Computed properties of CsPdH3 (P63/mmc)

This crystal was modelled from KPdH3 (P63/mmc; itself a constructed crystal) by replacing K by Cs.

Method
Our DFT code relaxed the cell in PBEsol, with our DFT code's soft PAW datasets, plane waves to 420 eV, Gaussian smearing of 0.1 eV. A copy was also relaxed with the hybrid HSE06 (our DFT code), the machine-learned potential MACE-MPA-0 and r2SCAN (VASP).

Computing times, on virtual CPUs of a shared AMD EPYC server
Method | k-points | One run
PBEsol (our DFT code) | 6×6×6 | 18 s on 1 CPU
MGGAC (VASP) | 6×6×6 | not given
r2SCAN (VASP) | 6×6×6 | not given
HSE06 (our DFT code) | 6×6×6 | 40 s on 4 CPUs
MACE-MPA-0 | n/a | under 1 s on 1 CPU
PBEsol+DMFT (w2dynamics) | 6×6×6 | not given
One run is the wall time to compute the 10-atom cell from scratch, at fixed geometry with those k-points, plus any analysis of its bands, orbitals and charges, which differs between methods. DMFT's k-points and times are for primitive cells, which can have fewer atoms, and one run covers its bands and all the iterations of its loop.

Structure
The crystal is hexagonal (P63/mmc). Its primitive cell in POSCAR format:
CsPdH3
1.0
6.2224 0 0
-3.1112 5.3887 0
0 0 5.2374
H Cs Pd
6 2 2
Direct
0.886 0.7721 0.25
0.114 0.2279 0.75
0.114 0.886 0.75
0.886 0.114 0.25
0.2279 0.114 0.25
0.7721 0.886 0.75
0.3333 0.6667 0.25
0.6667 0.3333 0.75
0 0 0
0 0 0.5

Stability
At 0 K, PBEsol finds no imaginary vibration at the zone centre, though r2SCAN finds it unstable, with imaginary vibration at the zone centre (down to 313i cm⁻¹).

Properties
Property | PBEsol | HSE06 | MACE-MPA-0 | r2SCAN
Formation energy (eV/atom) | −0.261 | −0.234 | −0.264 | −0.241
Volume per atom (Å³) | 17.56 | 18.46 | 17.34 | 18.11
Bulk modulus (GPa) | 25 | n/a | 28 | n/a
Shear modulus (GPa) | 10 | n/a | 10 | n/a
Highest TO phonon at Γ (cm⁻¹) | 1444 | 1450 | 1313 | 1442

It has no band gap in PBEsol. It has none in HSE06 either. Local-orbital LDA in the program SIESTA disagrees on the formation energy, giving −0.437 eV/atom. Dynamical mean-field theory (PBEsol+DMFT in w2dynamics; U = 5.1 eV and J = 0.7 eV on Pd d) describes the paramagnet at 600 K. Such results depend on U and J. The paramagnet is a Fermi liquid. It has a mass enhancement of 1.0 and no large unscreened d moment.